Relaxed point defects in BeCN2 (Cmc21)

Each is one defect in a periodic cell, named by the atoms that it adds and removes. Nearby atoms may have rearranged, and its site needn't be the most stable one. Unless it was free, the lattice is the bulk crystal's, which may come from another functional.

One interstitial H atom (Be22C22HN44, charge +1), loosely relaxed in r2SCAN:
89
Lattice="0 -9.5732 0 7.4134 -4.7866 -4.2497 8.8961 0 4.2497" pbc="T T T"
N 7.407 -6.615 -3.75
N 7.428 -13.816 -3.507
N 8.914 -9.041 -3.503
H 7.299 -11.845 -2.29
Be 5.481 -11.466 -2.167
C 10.41 -13.768 -2.116
Be 9.168 -11.576 -2.115
C 8.905 -8.967 -2.116
C 11.87 -8.976 -2.117
C 5.906 -8.942 -2.123
Be 4.435 -6.835 -2.119
Be 7.417 -6.84 -2.122
Be 10.374 -6.842 -2.11
C 4.423 -4.193 -2.124
C 7.439 -4.221 -2.137
N 7.497 -12.565 -1.577
N 10.45 -12.529 -1.608
N 2.974 -7.738 -1.622
N 5.952 -7.715 -1.624
N 8.886 -7.734 -1.619
N 11.858 -7.737 -1.624
N 4.379 -2.955 -1.609
N 2.906 -10.112 -1.379
N 5.822 -10.081 -1.383
N 8.932 -10.107 -1.377
N 11.879 -10.113 -1.379
N 4.43 -5.321 -1.385
N 7.422 -5.324 -1.382
N 10.377 -5.324 -1.377
N 13.331 -5.319 -1.386
Be 10.413 -12.317 0.027
Be 13.333 -12.317 -0.007
C 2.953 -10.179 0.009
C 5.907 -10.167 0.009
C 8.92 -10.173 0.014
C 11.871 -10.175 0.008
C 14.831 -10.152 0.006
Be 3.003 -7.532 0.003
Be 5.952 -7.514 0.008
Be 8.911 -7.522 0.011
Be 11.87 -7.523 0.007
Be 14.823 -7.504 0.001
C 1.492 -5.389 0.013
C 4.457 -5.39 0.006
C 7.431 -5.385 0.012
C 10.392 -5.394 0.013
C 13.347 -5.387 0.003
Be 1.482 -2.737 0.015
Be 4.426 -2.741 0.029
Be 7.43 -2.703 0.059
N 8.915 -11.411 0.508
N 11.868 -11.414 0.51
N 14.808 -11.4 0.523
N 1.503 -6.634 0.521
N 4.465 -6.628 0.499
N 7.424 -6.618 0.505
N 10.383 -6.631 0.505
N 13.342 -6.622 0.501
N 2.946 -1.841 0.509
N 5.915 -1.838 0.488
N 2.999 -9.043 0.749
N 5.963 -9.036 0.741
N 8.911 -9.038 0.746
N 11.871 -9.041 0.744
N 14.833 -9.019 0.738
N 4.468 -4.257 0.745
N 7.439 -4.247 0.744
N 13.357 -4.249 0.743
N 10.401 -4.259 0.755
Be 11.77 -11.629 2.141
C 5.946 -8.97 2.13
C 8.888 -8.967 2.13
C 11.844 -8.975 2.132
Be 4.501 -6.842 2.132
Be 7.424 -6.834 2.134
Be 10.382 -6.845 2.134
C 7.417 -4.177 2.132
C 10.364 -4.195 2.14
Be 5.913 -2.051 2.129
Be 8.884 -2.053 2.139
N 5.961 -7.732 2.624
N 8.901 -7.728 2.624
N 10.349 -2.956 2.635
N 7.4 -2.94 2.622
N 8.866 -10.104 2.865
N 7.423 -5.316 2.875
N 10.363 -5.332 2.879
Be 8.918 -7.524 4.231
C 8.89 -0.599 4.247

One interstitial H atom (Be22C22HN44, charge -1), loosely relaxed in r2SCAN:
89
Lattice="0 -9.5732 0 7.4134 -4.7866 -4.2497 8.8961 0 4.2497" pbc="T T T"
N 7.443 -6.646 -3.741
N 7.411 -13.822 -3.523
C 8.901 -8.98 -2.151
C 7.398 -4.174 -2.151
C 10.363 -13.759 -2.138
Be 5.938 -11.611 -2.127
Be 8.879 -11.626 -2.143
Be 11.848 -11.623 -2.128
C 5.933 -8.955 -2.128
Be 4.446 -6.834 -2.127
Be 7.424 -6.834 -2.122
Be 10.365 -6.843 -2.134
C 4.448 -4.173 -2.133
N 7.402 -12.506 -1.643
N 10.37 -12.522 -1.641
N 2.966 -7.736 -1.637
N 5.925 -7.72 -1.622
N 8.905 -7.739 -1.646
N 11.869 -7.728 -1.632
N 4.454 -2.936 -1.633
N 2.975 -10.11 -1.402
N 5.931 -10.093 -1.395
N 8.902 -10.114 -1.432
N 11.834 -10.103 -1.398
N 4.43 -5.313 -1.396
N 7.399 -5.309 -1.397
N 10.354 -5.325 -1.406
N 13.276 -5.316 -1.38
Be 10.361 -12.301 -0.007
Be 13.352 -12.293 -0.005
C 2.97 -10.175 -0.016
C 5.92 -10.157 -0.007
C 8.919 -10.161 -0.032
C 11.86 -10.17 -0.009
C 14.823 -10.154 -0.002
Be 2.956 -7.523 -0.01
Be 5.931 -7.505 0.004
Be 8.918 -7.532 -0.014
Be 11.881 -7.517 0.002
Be 14.865 -7.497 0.009
C 1.487 -5.39 -0.023
C 4.446 -5.378 -0.009
C 7.413 -5.374 -0.011
C 10.381 -5.391 -0.016
C 13.337 -5.381 -0.006
Be 1.471 -2.731 -0.004
Be 4.462 -2.722 -0.002
Be 7.432 -2.716 -0.009
N 8.889 -11.414 0.473
N 11.848 -11.408 0.487
N 14.808 -11.388 0.497
N 1.481 -6.627 0.478
N 4.434 -6.615 0.488
N 7.413 -6.61 0.489
N 10.392 -6.626 0.478
N 13.354 -6.62 0.495
N 2.973 -1.839 0.484
N 5.934 -1.824 0.492
N 2.964 -9.041 0.725
N 5.887 -9.025 0.723
N 8.965 -9.047 0.673
N 11.899 -9.037 0.729
N 14.851 -9.018 0.736
N 1.502 -4.254 0.709
N 10.386 -4.253 0.72
N 4.467 -4.243 0.731
N 7.423 -4.234 0.732
N 13.359 -4.24 0.733
H 7.533 -9.128 2.047
Be 11.858 -11.625 2.118
C 5.934 -8.951 2.123
C 8.645 -8.975 2.101
C 11.87 -8.971 2.115
Be 10.326 -6.871 2.12
Be 7.444 -6.806 2.135
C 4.445 -4.178 2.119
C 7.407 -4.156 2.121
C 10.379 -4.19 2.109
Be 5.922 -2.039 2.124
Be 8.924 -2.034 2.115
N 5.909 -7.704 2.616
N 8.873 -7.671 2.592
N 10.389 -2.953 2.609
N 7.42 -2.918 2.62
N 10.364 -5.329 2.838
N 8.995 -10.126 2.888
N 7.386 -5.292 2.86
Be 8.899 -7.522 4.213
C 8.934 -0.615 4.224

One interstitial H atom (Be22C22HN44, atomic moments summing to 0.7 μB), loosely relaxed in r2SCAN:
89
Lattice="0 -9.5732 0 7.4134 -4.7866 -4.2497 8.8961 0 4.2497" pbc="T T T"
N 7.432 -6.639 -3.748
N 7.421 -13.822 -3.521
C 10.368 -13.753 -2.14
Be 5.924 -11.616 -2.13
Be 8.884 -11.628 -2.144
Be 11.84 -11.615 -2.131
C 5.926 -8.956 -2.13
C 8.899 -8.975 -2.15
Be 4.438 -6.83 -2.126
Be 7.421 -6.835 -2.121
Be 10.372 -6.836 -2.135
C 4.444 -4.171 -2.133
C 7.402 -4.177 -2.137
N 7.402 -12.51 -1.642
N 10.368 -12.516 -1.641
N 2.96 -7.729 -1.638
N 5.927 -7.718 -1.633
N 8.901 -7.736 -1.647
N 11.864 -7.728 -1.636
N 4.447 -2.934 -1.634
N 2.951 -10.104 -1.4
N 5.918 -10.096 -1.398
N 8.893 -10.112 -1.424
N 11.833 -10.1 -1.398
N 4.43 -5.308 -1.397
N 7.402 -5.311 -1.393
N 10.358 -5.317 -1.404
N 13.296 -5.313 -1.388
Be 10.375 -12.302 -0.009
Be 13.342 -12.291 0
C 2.967 -10.172 -0.013
C 5.924 -10.164 -0.012
C 8.912 -10.169 -0.034
C 11.858 -10.168 -0.01
C 14.822 -10.157 -0.005
Be 2.966 -7.517 -0.009
Be 5.929 -7.503 -0.003
Be 8.92 -7.522 -0.019
Be 11.873 -7.516 -0.005
Be 14.847 -7.51 0.001
C 1.484 -5.388 -0.021
C 4.446 -5.379 -0.01
C 7.416 -5.379 -0.006
C 10.379 -5.387 -0.017
C 13.337 -5.381 -0.001
Be 1.493 -2.737 -0.008
Be 4.455 -2.725 -0.004
Be 7.422 -2.721 -0.01
C 0.027 -0.612 0.001
N 8.884 -11.407 0.48
N 11.847 -11.407 0.485
N 14.812 -11.394 0.49
N 1.476 -6.627 0.475
N 4.438 -6.616 0.487
N 7.414 -6.619 0.49
N 10.387 -6.624 0.481
N 13.346 -6.618 0.493
N 2.967 -1.837 0.484
N 5.931 -1.824 0.492
N 2.973 -9.035 0.723
N 5.915 -9.026 0.725
N 8.974 -9.042 0.684
N 11.884 -9.033 0.726
N 14.845 -9.024 0.735
N 1.504 -4.252 0.713
N 10.391 -4.251 0.719
N 4.464 -4.244 0.728
N 7.424 -4.238 0.727
N 13.356 -4.241 0.73
Be 11.854 -11.62 2.117
H 7.598 -9.147 2.061
C 5.908 -8.952 2.121
C 8.754 -8.975 2.11
C 11.853 -8.966 2.113
Be 7.416 -6.799 2.127
Be 10.366 -6.843 2.115
C 4.442 -4.178 2.115
C 7.406 -4.162 2.116
C 10.378 -4.187 2.107
Be 8.916 -2.064 2.113
Be 5.916 -2.046 2.123
N 5.912 -7.712 2.618
N 8.879 -7.69 2.608
N 10.384 -2.951 2.608
N 7.417 -2.924 2.615
N 10.365 -5.323 2.842
N 8.977 -10.141 2.884
N 7.386 -5.294 2.857
Be 8.893 -7.512 4.236
